Relaxed structures from a DFT study of these cases:
- an O vacancy with added H near the interface of nitrided SiO2 on the polar faces of 4H-SiC
- an O vacancy near the interface of nitrided SiO2 on the polar faces of 4H-SiC

They can include metastable forms and reference structures, such as a clean host or a free molecule. Learned potentials proposed many of the starting structures, and made any amorphous part.

A periodic cell (C83H4N13O61Si122, charge +2, net moment 1 μB), relaxed in HSE06:
283
Lattice="11.0972 0 0 -0.4268 11.089 0 -0.4669 -0.38 26.8402" pbc="T T T"
C 7.992 0.695 0.559
C 2.035 2.053 0.728
C 3.293 7.287 0.7
C 0.211 7.938 0.688
C 10.134 2.931 0.816
C 6.342 6.513 0.761
N 5.011 1.373 0.947
C 1.22 5.053 0.883
N 8.378 8.782 0.907
N 5.41 9.562 0.889
N 10.549 10.964 0.917
N 7.1 3.603 0.991
N 4.199 4.279 0.995
N 9.254 5.818 1.028
N 2.455 10.244 0.961
Si 9.735 1.128 1.32
Si 5.031 7.85 1.294
Si 1.996 8.545 1.339
Si 10.051 9.282 1.302
Si 7.108 10.003 1.266
Si 1.581 0.318 1.37
Si 6.686 1.898 1.362
Si 3.764 2.584 1.375
Si 0.77 3.325 1.436
Si 8.781 4.13 1.442
Si 5.847 4.773 1.446
Si 2.951 5.512 1.435
Si 8.052 7.072 1.412
Si 4.143 10.754 1.375
Si -0.155 6.244 1.477
C 9.687 1.129 3.226
C 4.996 7.771 3.211
C 1.995 8.494 3.239
C 10.13 9.235 3.22
C 7.133 10.026 3.197
C 1.581 0.375 3.263
C 6.714 1.853 3.255
C 3.716 2.588 3.273
C 0.75 3.33 3.306
C 8.835 4.084 3.312
C 5.86 4.826 3.315
C 2.886 5.562 3.307
C -0.116 6.284 3.331
C 7.982 7.054 3.29
C 4.145 10.73 3.264
Si 8.842 10.483 3.845
Si 6.28 0.138 3.879
Si 3.289 0.867 3.893
Si 0.303 1.601 3.887
Si 8.411 2.349 3.891
Si 5.43 3.087 3.899
Si 2.457 3.827 3.914
Si 10.551 4.557 3.923
Si 7.561 5.326 3.921
Si 4.587 6.061 3.906
Si 1.595 6.784 3.908
Si 9.693 7.536 3.905
Si 6.702 8.296 3.859
Si 3.712 9.003 3.863
Si 0.725 9.735 3.873
C 6.278 0.137 5.787
C 3.291 0.873 5.793
C 0.303 1.607 5.785
C 8.414 2.349 5.789
C 5.434 3.092 5.794
C 2.449 3.834 5.804
C 10.552 4.568 5.808
C 7.56 5.323 5.808
C 4.582 6.063 5.798
C 1.591 6.791 5.803
C 9.691 7.537 5.797
C 6.697 8.283 5.775
C 3.712 9.003 5.777
C 0.73 9.735 5.777
C 8.839 10.479 5.758
Si 1.583 0.37 6.388
Si 9.693 1.109 6.382
Si 6.709 1.86 6.404
Si 3.729 2.6 6.401
Si 0.738 3.335 6.401
Si 8.836 4.083 6.394
Si 5.853 4.823 6.407
Si 2.878 5.563 6.405
Si -0.125 6.304 6.398
Si 7.981 7.05 6.402
Si 4.995 7.784 6.402
Si 2.01 8.513 6.41
Si 10.121 9.258 6.398
Si 7.131 9.999 6.391
Si 4.142 10.729 6.398
C 1.585 0.367 8.279
C 9.692 1.107 8.273
C 6.707 1.865 8.307
C 3.733 2.607 8.289
C 0.737 3.339 8.294
C 8.83 4.091 8.278
C 5.847 4.823 8.307
C 2.879 5.565 8.295
C -0.129 6.312 8.284
C 7.982 7.047 8.308
C 4.992 7.78 8.308
C 2.007 8.514 8.321
C 10.123 9.264 8.304
C 7.129 9.998 8.3
C 4.138 10.73 8.308
Si -0.115 -0.101 8.921
Si 7.99 0.636 8.909
Si 4.994 1.37 8.918
Si 2.035 2.082 8.875
Si 10.095 2.84 8.853
Si 7.132 3.598 8.915
Si 4.143 4.329 8.933
Si 1.165 5.098 8.878
Si 9.273 5.808 8.905
Si 6.272 6.547 8.915
Si 3.286 7.281 8.936
Si 0.294 8.024 8.936
Si 8.418 8.775 8.91
Si 5.418 9.5 8.915
Si 2.428 10.239 8.938
C 2.043 2.073 10.745
C 10.084 2.84 10.713
C 1.165 5.114 10.749
C -0.111 -0.09 10.839
C 7.991 0.647 10.83
C 4.987 1.371 10.825
C 7.138 3.609 10.82
C 9.28 5.806 10.82
C 6.275 6.549 10.83
C 8.419 8.783 10.821
C 5.413 9.491 10.836
C 4.145 4.334 10.854
C 3.273 7.274 10.866
C 0.28 8.023 10.855
C 2.42 10.233 10.862
Si 0.732 3.341 11.135
Si 9.714 1.155 11.43
Si 6.694 1.89 11.401
Si 3.698 2.607 11.446
Si 8.868 4.072 11.411
Si 8.001 7.042 11.371
Si 4.977 7.755 11.426
Si 7.127 10.011 11.376
Si 4.129 10.735 11.431
Si 1.588 0.404 11.49
Si 5.859 4.822 11.459
Si 2.841 5.541 11.483
Si -0.115 6.285 11.478
Si 1.979 8.505 11.478
Si 10.127 9.288 11.458
C 0.727 3.336 12.864
C 6.663 1.897 13.283
C 8.906 4.077 13.329
C 8.006 7.058 13.287
C 7.109 10.015 13.339
C 4.132 10.717 13.343
C 9.727 1.174 13.361
C 3.679 2.622 13.371
C 5.902 4.836 13.386
C 2.821 5.512 13.429
C -0.132 6.265 13.442
C 1.965 8.492 13.369
C 10.112 9.319 13.373
C 1.588 0.424 13.491
C 4.967 7.727 13.451
Si 6.694 8.258 13.604
Si 6.242 0.186 13.838
Si 0.365 1.853 13.9
Si 8.399 2.382 13.881
Si 2.199 3.748 13.882
Si -0.374 4.396 13.891
Si 7.655 5.321 13.916
Si 3.659 9 13.933
Si 8.827 10.559 13.939
Si 3.324 0.9 13.988
Si 5.4 3.141 13.974
Si 9.693 7.598 13.96
Si 4.542 5.938 14.065
Si 1.563 6.743 14.092
Si 0.717 9.752 14.069
C 0.726 3.311 15.185
O 7.951 5.471 15.521
N 6.398 0.551 15.648
O 3.664 0.945 15.617
H 7.03 1.382 15.56
O 3.478 8.962 15.554
O 8.537 10.692 15.565
N 5.394 3.11 15.749
O 4.547 5.663 15.7
N 9.463 7.803 15.663
N 0.721 9.435 15.81
N 1.631 6.811 15.866
Si 4.991 1.534 16.327
H 0.715 3.286 16.272
Si 2.118 8.452 16.306
Si 8.98 6.335 16.433
Si 7.234 10.681 16.537
O 10.354 5.468 16.678
Si -0.633 8.787 16.697
Si 5.015 4.504 16.759
H 6.735 9.323 16.769
Si 0.606 6.268 17.187
O 6.13 5.175 17.714
O 8.196 6.787 17.736
O 0.02 7.699 17.709
O 7.807 0.579 17.776
O 3.93 3.901 17.836
O 2.579 8.467 17.825
O 9.713 9.688 17.819
O 4.888 1.502 17.922
O 1.149 5.657 18.599
Si 6.887 6.33 18.56
O 0.314 0.599 18.791
Si 3.985 2.581 18.799
O 5.968 7.646 18.759
O 2.51 1.975 18.977
Si 10.028 10.451 19.229
Si 7.614 0.31 19.378
Si 2.459 8.843 19.384
O 2.114 10.42 19.426
O 6.021 10.273 19.476
Si 1.723 0.72 19.591
O 9.037 -0.252 19.827
O 7.472 5.755 19.928
Si 5.516 8.761 19.853
Si 0.683 6.353 20.043
O 3.924 8.7 20.022
O 7.44 1.732 20.096
O 10.148 6.185 20.121
O 1.408 7.821 20.072
O 4.633 2.78 20.24
O -0.35 9.788 20.549
Si 8.825 5.487 20.781
O 8.951 3.863 20.886
O 1.37 0.867 21.17
Si 7.933 2.683 21.341
O 6.174 8.353 21.251
O 1.204 5.646 21.398
Si 5.141 2.596 21.77
Si 0.202 10.656 21.84
O 6.562 3.362 21.885
O 5.461 1.057 22.177
O 8.568 6.129 22.225
O 7.58 10.368 22.153
O 8.64 1.779 22.476
Si 6.598 9.163 22.573
O 10.501 -0.015 22.771
O 4.004 3.105 22.768
O 1.273 9.915 22.794
Si 8.95 0.277 23.001
Si 1.304 5.763 23.008
O 5.323 9.804 23.311
O 1.852 4.353 23.532
Si 7.741 6.584 23.52
O 2.342 6.91 23.456
O 7.362 8.141 23.511
Si 5.287 0.234 23.566
O 6.408 5.685 23.685
O -0.088 6.094 23.747
O 3.723 0.221 23.868
Si 3.196 3.65 24.049
Si 2.042 10.354 24.161
O 8.589 -0.018 24.562
O 4.591 7.303 24.676
O 6.135 0.877 24.804
O 4.205 4.67 24.789
Si 5.298 5.853 24.837
O 8.653 6.491 24.825
Si 2.998 7.518 24.792
O 2.576 9.051 24.923
O 1.517 0.125 25.133
O 2.653 2.529 25.079
Si 10.144 6.027 25.113
O -0.044 2.143 25.225
O 8.292 2.343 25.355
Si 7.603 0.855 25.523
O 10.005 4.45 25.492
Si 1.434 1.644 25.69
Si 9.748 2.894 25.836
O 2.551 6.713 26.137
O -0.284 7.127 26.139
O 6.112 5.871 26.224
H 0.794 4.676 26.635

A periodic cell (C83H4N13O61Si122, charge +1), relaxed in HSE06:
283
Lattice="11.0972 0 0 -0.4268 11.089 0 -0.4669 -0.38 26.8402" pbc="T T T"
C 7.991 0.698 0.564
C 2.032 2.059 0.736
C 3.288 7.291 0.713
C 0.205 7.943 0.704
C 10.13 2.938 0.826
C 6.338 6.516 0.772
C 1.214 5.057 0.892
N 8.374 8.784 0.92
N 5.406 9.564 0.9
N 10.545 10.968 0.927
N 5.008 1.374 0.957
N 7.096 3.606 1.002
N 4.195 4.282 1.004
N 9.248 5.822 1.04
N 2.451 10.247 0.971
Si 9.731 1.132 1.331
Si 5.027 7.852 1.31
Si 10.047 9.285 1.321
Si 7.104 10.005 1.28
Si 1.579 0.322 1.382
Si 6.683 1.9 1.374
Si 3.761 2.587 1.389
Si 0.766 3.33 1.449
Si 2.946 5.515 1.448
Si 8.046 7.074 1.429
Si 1.992 8.548 1.356
Si 4.14 10.755 1.391
Si 8.776 4.134 1.459
Si 5.843 4.776 1.46
Si -0.161 6.247 1.492
C 9.684 1.13 3.236
C 4.993 7.77 3.224
C 10.126 9.235 3.233
C 7.129 10.026 3.209
C 1.578 0.376 3.273
C 6.711 1.852 3.266
C 3.713 2.588 3.284
C 0.747 3.33 3.316
C 8.831 4.084 3.325
C 5.856 4.826 3.326
C 2.882 5.562 3.317
C -0.12 6.284 3.343
C 7.978 7.054 3.303
C 1.991 8.494 3.252
C 4.142 10.73 3.276
Si 6.277 0.137 3.896
Si 3.287 0.866 3.909
Si 0.3 1.601 3.901
Si 8.407 2.349 3.907
Si 5.427 3.086 3.915
Si 2.454 3.826 3.929
Si 10.548 4.557 3.94
Si 7.557 5.325 3.94
Si 4.583 6.06 3.923
Si 1.59 6.783 3.925
Si 9.689 7.535 3.923
Si 6.698 8.295 3.878
Si 3.709 9.002 3.882
Si 0.722 9.735 3.89
Si 8.838 10.483 3.862
C 6.275 0.133 5.799
C 3.289 0.869 5.805
C 0.3 1.602 5.795
C 8.412 2.346 5.802
C 5.432 3.088 5.806
C 2.447 3.83 5.815
C 10.549 4.564 5.821
C 7.557 5.32 5.821
C 4.58 6.059 5.811
C 1.587 6.786 5.816
C 9.687 7.533 5.811
C 6.694 8.278 5.788
C 3.71 8.999 5.79
C 0.726 9.732 5.79
C 8.836 10.475 5.771
Si 1.58 0.365 6.406
Si 9.689 1.104 6.401
Si 6.706 1.854 6.423
Si 3.727 2.595 6.418
Si 0.736 3.33 6.417
Si 8.832 4.079 6.414
Si 5.851 4.819 6.429
Si 2.875 5.559 6.423
Si -0.129 6.299 6.418
Si 7.978 7.046 6.426
Si 4.994 7.779 6.426
Si 2.007 8.508 6.43
Si 10.117 9.254 6.419
Si 7.128 9.994 6.413
Si 4.14 10.724 6.42
C 1.583 0.36 8.291
C 9.689 1.099 8.286
C 6.705 1.857 8.319
C 3.732 2.599 8.302
C 0.736 3.331 8.304
C 8.826 4.083 8.292
C 5.847 4.816 8.322
C 2.877 5.557 8.306
C -0.135 6.303 8.3
C 7.98 7.04 8.324
C 4.991 7.772 8.321
C 2.004 8.506 8.332
C 10.118 9.255 8.318
C 7.126 9.989 8.313
C 4.138 10.721 8.322
Si -0.117 -0.111 8.936
Si 7.985 0.623 8.932
Si 4.994 1.36 8.939
Si 2.034 2.073 8.891
Si 10.093 2.833 8.867
Si 7.129 3.588 8.935
Si 1.163 5.091 8.894
Si 9.267 5.8 8.935
Si 6.271 6.542 8.947
Si 8.411 8.766 8.942
Si 5.418 9.489 8.948
Si 4.143 4.322 8.951
Si 3.287 7.274 8.959
Si 0.291 8.016 8.954
Si 2.427 10.229 8.956
C 10.084 2.83 10.723
C 7.987 0.627 10.839
C 4.987 1.359 10.842
C 2.045 2.062 10.757
C 7.136 3.591 10.839
C 1.164 5.102 10.759
C 9.27 5.794 10.847
C 6.274 6.54 10.847
C 8.414 8.773 10.841
C -0.11 -0.102 10.85
C 4.146 4.324 10.864
C 3.278 7.264 10.869
C 0.277 8.01 10.867
C 5.411 9.478 10.854
C 2.419 10.222 10.871
Si 0.733 3.33 11.147
Si 9.71 1.137 11.421
Si 6.693 1.865 11.421
Si 8.863 4.058 11.426
Si 7.987 7.041 11.439
Si 7.117 9.989 11.449
Si 1.591 0.39 11.504
Si 3.702 2.599 11.463
Si 5.862 4.82 11.479
Si 2.843 5.537 11.492
Si -0.12 6.269 11.493
Si 4.983 7.744 11.493
Si 1.982 8.487 11.488
Si 10.118 9.272 11.474
Si 4.133 10.717 11.457
C 0.731 3.322 12.874
C 6.668 1.87 13.317
C 7.999 7.052 13.308
C 7.108 10.001 13.346
C 9.729 1.16 13.353
C 3.688 2.61 13.379
C 8.901 4.039 13.381
C 5.907 4.828 13.398
C 2.822 5.497 13.434
C 4.966 7.715 13.418
C 1.963 8.476 13.375
C 10.113 9.306 13.389
C 4.126 10.704 13.353
C 1.59 0.411 13.498
C -0.132 6.243 13.451
Si 8.389 2.333 13.8
Si 6.239 0.138 13.922
Si 0.375 1.838 13.901
Si 2.212 3.735 13.886
Si -0.364 4.379 13.909
Si 7.658 5.333 13.935
Si 3.677 8.97 13.93
Si 8.805 10.534 13.922
Si 3.331 0.887 14.006
Si 5.412 3.136 13.995
Si 9.679 7.575 13.962
Si 6.694 8.25 13.972
Si 4.548 5.957 14.058
Si 1.565 6.727 14.093
Si 0.722 9.735 14.073
C 0.735 3.292 15.193
H 8.313 2.082 15.485
O 7.979 5.437 15.545
H 6.711 8.26 15.454
O 3.643 0.983 15.63
O 3.488 8.941 15.552
O 8.565 10.779 15.57
N 6.281 0.41 15.675
O 4.556 5.664 15.695
N 9.508 7.782 15.671
N 5.422 3.106 15.759
N 0.742 9.424 15.814
N 1.634 6.793 15.868
Si 7.863 0.646 16.201
Si 5.041 1.488 16.301
H 0.73 3.267 16.281
Si 2.136 8.434 16.292
Si 9.002 6.325 16.438
Si 5.032 4.506 16.746
O 10.371 5.448 16.703
Si -0.606 8.773 16.7
Si 0.62 6.26 17.194
O 7.922 0.974 17.734
O 6.14 5.189 17.715
O 8.232 6.78 17.748
O 0.032 7.686 17.727
O 3.94 3.929 17.832
O 2.587 8.428 17.816
O 9.783 9.709 17.81
O 4.914 1.525 17.911
Si 6.886 6.371 18.53
O 1.163 5.666 18.62
O 5.97 7.699 18.67
O 0.287 0.675 18.803
Si 4.001 2.594 18.764
O 2.518 1.995 18.935
O 6.045 10.369 19.233
Si 10.024 10.495 19.202
Si 7.621 0.426 19.252
Si 2.472 8.87 19.351
O 2.064 10.431 19.354
Si 1.724 0.754 19.553
O 9.001 -0.211 19.721
Si 5.548 8.875 19.704
O 7.448 5.845 19.939
Si 0.689 6.39 20.041
O 3.961 8.817 19.957
O 7.407 1.758 20.117
O 10.149 6.228 20.123
O 1.44 7.851 20.087
O 4.612 2.793 20.23
O -0.387 9.854 20.556
O 8.921 3.898 20.827
Si 8.813 5.528 20.754
O 1.424 0.892 21.148
O 6.243 8.518 21.102
Si 7.911 2.73 21.33
O 1.192 5.682 21.408
Si 5.126 2.627 21.754
Si 0.211 10.717 21.825
O 6.54 3.409 21.876
O 7.641 10.439 22.136
O 5.457 1.095 22.175
O 8.58 6.101 22.232
O 8.631 1.859 22.488
Si 6.639 9.232 22.48
O 10.535 0.111 22.763
O 3.991 3.131 22.763
O 1.258 9.949 22.791
Si 8.976 0.359 22.999
Si 1.295 5.786 23.015
O 5.357 9.832 23.246
O 7.363 8.161 23.395
Si 5.299 0.246 23.547
O 1.84 4.372 23.536
Si 7.74 6.61 23.494
O 2.343 6.922 23.468
O 6.402 5.723 23.691
O -0.091 6.117 23.763
O 3.737 0.215 23.867
Si 3.189 3.674 24.047
Si 2.037 10.374 24.156
O 8.618 0.027 24.557
O 4.585 7.332 24.699
O 6.144 0.87 24.798
O 4.199 4.698 24.783
Si 5.294 5.88 24.845
O 8.645 6.557 24.81
Si 2.99 7.535 24.806
O 2.552 9.066 24.923
O 1.52 0.154 25.127
O 2.653 2.552 25.081
Si 10.124 6.056 25.118
O -0.043 2.181 25.239
O 8.281 2.364 25.372
Si 7.608 0.867 25.526
O 9.967 4.479 25.495
Si 1.434 1.668 25.697
Si 9.738 2.918 25.849
O 2.542 6.729 26.148
O 6.107 5.88 26.233
O -0.297 7.14 26.153
H 0.785 4.684 26.642

A periodic cell (C83H4N13O61Si122, charge +1), relaxed in HSE06:
283
Lattice="11.0972 0 0 -0.4268 11.089 0 -0.4669 -0.38 26.8402" pbc="T T T"
C 7.99 0.695 0.557
C 2.03 2.055 0.734
C 3.286 7.289 0.715
C 0.202 7.94 0.709
C 10.128 2.936 0.824
C 6.336 6.512 0.776
C 1.211 5.053 0.892
N 8.372 8.778 0.922
N 5.404 9.558 0.902
N 10.543 10.962 0.927
N 5.006 1.368 0.957
N 7.094 3.6 1.003
N 4.192 4.276 1.006
N 9.244 5.817 1.043
N 2.449 10.241 0.971
Si 9.729 1.127 1.329
Si 5.025 7.847 1.314
Si 10.044 9.28 1.325
Si 7.103 10 1.279
Si 1.576 0.317 1.382
Si 6.682 1.893 1.373
Si 3.759 2.581 1.391
Si 0.764 3.325 1.449
Si 2.944 5.51 1.448
Si 8.044 7.069 1.433
Si 1.989 8.542 1.36
Si 4.138 10.749 1.392
Si 8.773 4.129 1.462
Si 5.841 4.77 1.462
Si -0.164 6.242 1.494
C 9.681 1.123 3.235
C 4.991 7.763 3.227
C 10.123 9.228 3.237
C 7.127 10.02 3.21
C 1.576 0.369 3.273
C 6.71 1.844 3.266
C 3.711 2.58 3.285
C 0.744 3.323 3.317
C 8.829 4.077 3.328
C 5.854 4.818 3.328
C 2.88 5.554 3.318
C -0.123 6.277 3.346
C 7.976 7.047 3.307
C 1.989 8.486 3.256
C 4.139 10.722 3.278
Si 6.274 0.129 3.898
Si 3.284 0.858 3.911
Si 0.297 1.593 3.902
Si 8.405 2.341 3.909
Si 5.425 3.077 3.917
Si 2.451 3.818 3.931
Si 10.545 4.549 3.943
Si 7.554 5.317 3.943
Si 4.581 6.051 3.926
Si 1.588 6.775 3.928
Si 9.686 7.527 3.926
Si 6.696 8.288 3.881
Si 3.706 8.994 3.885
Si 0.719 9.728 3.892
Si 8.835 10.476 3.864
C 6.273 0.122 5.801
C 3.287 0.858 5.806
C 0.296 1.592 5.796
C 8.409 2.335 5.804
C 5.43 3.078 5.808
C 2.444 3.819 5.817
C 10.545 4.553 5.824
C 7.554 5.309 5.825
C 4.577 6.047 5.814
C 1.583 6.775 5.819
C 9.685 7.522 5.814
C 6.692 8.268 5.792
C 3.707 8.988 5.793
C 0.724 9.721 5.792
C 8.833 10.465 5.773
Si 1.577 0.355 6.408
Si 9.686 1.094 6.405
Si 6.704 1.844 6.427
Si 3.724 2.584 6.421
Si 0.732 3.319 6.421
Si 8.829 4.068 6.42
Si 5.849 4.807 6.433
Si 2.873 5.547 6.426
Si -0.132 6.288 6.424
Si 7.976 7.034 6.431
Si 4.991 7.768 6.428
Si 2.004 8.497 6.432
Si 10.114 9.243 6.422
Si 7.126 9.983 6.417
Si 4.138 10.713 6.421
C 1.579 0.347 8.293
C 9.685 1.086 8.29
C 6.702 1.843 8.324
C 3.729 2.586 8.304
C 0.731 3.318 8.308
C 8.822 4.069 8.298
C 5.846 4.801 8.328
C 2.874 5.543 8.308
C -0.139 6.288 8.306
C 7.98 7.024 8.33
C 4.989 7.758 8.323
C 2.001 8.492 8.334
C 10.116 9.242 8.321
C 7.125 9.976 8.317
C 4.135 10.708 8.324
Si -0.121 -0.123 8.941
Si 7.983 0.61 8.94
Si 4.992 1.348 8.942
Si 2.031 2.061 8.893
Si 10.088 2.819 8.877
Si 7.128 3.572 8.947
Si 1.16 5.077 8.898
Si 9.263 5.78 8.948
Si 6.27 6.527 8.95
Si 8.41 8.751 8.946
Si 5.417 9.476 8.948
Si 4.141 4.309 8.954
Si 3.284 7.26 8.96
Si 0.287 8.001 8.958
Si 2.424 10.216 8.955
C 10.079 2.814 10.732
C 7.984 0.612 10.847
C 4.985 1.345 10.845
C 2.041 2.049 10.76
C 1.161 5.086 10.763
C 6.273 6.524 10.849
C 8.413 8.754 10.845
C -0.115 -0.116 10.852
C 7.134 3.571 10.854
C 4.144 4.309 10.867
C 9.265 5.767 10.863
C 3.276 7.249 10.87
C 0.273 7.993 10.871
C 5.41 9.463 10.854
C 2.414 10.206 10.871
Si 0.726 3.315 11.153
Si 9.705 1.126 11.443
Si 6.693 1.848 11.442
Si 7.987 7.021 11.445
Si 7.119 9.973 11.447
Si 4.128 10.702 11.447
Si 1.585 0.375 11.501
Si 3.699 2.584 11.461
Si 8.858 4.026 11.47
Si 5.862 4.804 11.481
Si 2.84 5.52 11.493
Si -0.125 6.25 11.499
Si 4.982 7.728 11.489
Si 1.978 8.47 11.485
Si 10.116 9.259 11.477
C 0.723 3.308 12.88
C 9.728 1.144 13.349
C 6.657 1.85 13.334
C 7.998 7.033 13.316
C 7.111 9.983 13.349
C 4.12 10.684 13.35
C 3.682 2.599 13.382
C 8.889 3.997 13.425
C 5.907 4.814 13.399
C 2.821 5.48 13.437
C 4.966 7.699 13.414
C 1.961 8.458 13.374
C 10.113 9.289 13.39
C 1.59 0.396 13.494
C -0.134 6.223 13.457
Si 6.237 0.121 13.865
Si 0.362 1.817 13.898
Si 2.201 3.72 13.89
Si -0.378 4.356 13.921
Si 7.664 5.309 13.95
Si 3.672 8.949 13.917
Si 8.816 10.53 13.941
Si 3.325 0.874 13.994
Si 8.383 2.279 13.999
Si 5.41 3.122 13.978
Si 9.681 7.56 13.963
Si 6.695 8.232 13.966
Si 4.548 5.943 14.05
Si 1.561 6.708 14.091
Si 0.72 9.721 14.066
C 0.734 3.271 15.198
H 6.695 8.258 15.452
O 3.501 8.944 15.547
O 3.648 0.971 15.628
O 7.964 5.441 15.564
O 8.557 10.794 15.577
N 6.297 0.391 15.709
O 4.567 5.668 15.693
N 9.513 7.775 15.671
N 5.438 3.11 15.756
N 0.749 9.416 15.807
N 1.643 6.785 15.867
Si 8.047 0.98 16.03
H 5.746 10.593 16.207
Si 5.001 1.544 16.311
H 0.732 3.243 16.286
Si 2.139 8.428 16.281
Si 9.007 6.321 16.441
Si 5.049 4.525 16.748
O 10.377 5.443 16.706
Si -0.601 8.77 16.695
Si 0.626 6.258 17.194
O 7.94 1.134 17.62
O 6.146 5.205 17.728
O 0.041 7.686 17.723
O 3.948 3.942 17.82
O 8.249 6.783 17.756
O 2.6 8.43 17.802
O 9.8 9.711 17.802
O 4.898 1.537 17.914
Si 6.89 6.404 18.526
O 1.171 5.677 18.626
O 5.97 7.737 18.607
O 0.28 0.707 18.776
Si 3.986 2.618 18.768
O 2.504 2.021 18.906
O 6.063 10.422 19.047
Si 7.626 0.512 19.105
Si 10.012 10.531 19.175
Si 2.479 8.896 19.329
O 2.044 10.45 19.312
Si 1.714 0.776 19.525
O 8.979 -0.141 19.628
Si 5.568 8.95 19.611
O 3.985 8.896 19.904
O 7.371 1.789 20.046
O 7.437 5.915 19.954
Si 0.694 6.416 20.039
O 10.151 6.257 20.119
O 1.458 7.876 20.08
O 4.584 2.811 20.233
O -0.423 9.906 20.548
O 8.906 3.911 20.741
Si 8.813 5.543 20.733
O 6.282 8.625 21.002
O 1.439 0.914 21.121
Si 7.898 2.747 21.263
O 1.191 5.708 21.407
Si 5.127 2.646 21.75
O 6.539 3.434 21.832
Si 0.209 10.757 21.811
O 7.709 10.45 22.101
O 5.472 1.116 22.163
O 8.596 6.042 22.24
O 8.617 1.884 22.428
Si 6.677 9.263 22.415
O 10.56 0.191 22.761
O 4.004 3.144 22.773
O 1.25 9.97 22.77
Si 8.99 0.402 22.973
Si 1.297 5.797 23.015
O 5.403 9.853 23.202
O 7.369 8.145 23.297
Si 5.314 0.252 23.525
O 1.842 4.378 23.524
Si 7.744 6.603 23.472
O 2.353 6.925 23.468
O 6.401 5.728 23.692
O 3.751 0.205 23.835
O -0.085 6.127 23.768
Si 3.19 3.688 24.049
Si 2.039 10.383 24.136
O 8.618 0.058 24.526
O 4.589 7.348 24.706
O 6.143 0.873 24.79
O 4.193 4.717 24.786
Si 5.295 5.893 24.847
O 8.644 6.589 24.794
Si 2.992 7.545 24.807
O 2.545 9.074 24.907
O 1.53 0.169 25.11
O 2.655 2.564 25.081
Si 10.117 6.068 25.115
O -0.041 2.197 25.24
O 8.278 2.375 25.369
Si 7.608 0.875 25.515
O 9.951 4.491 25.491
Si 1.435 1.676 25.694
Si 9.735 2.928 25.849
O 2.54 6.741 26.149
O 6.109 5.884 26.235
O -0.302 7.143 26.157
H 0.779 4.681 26.642
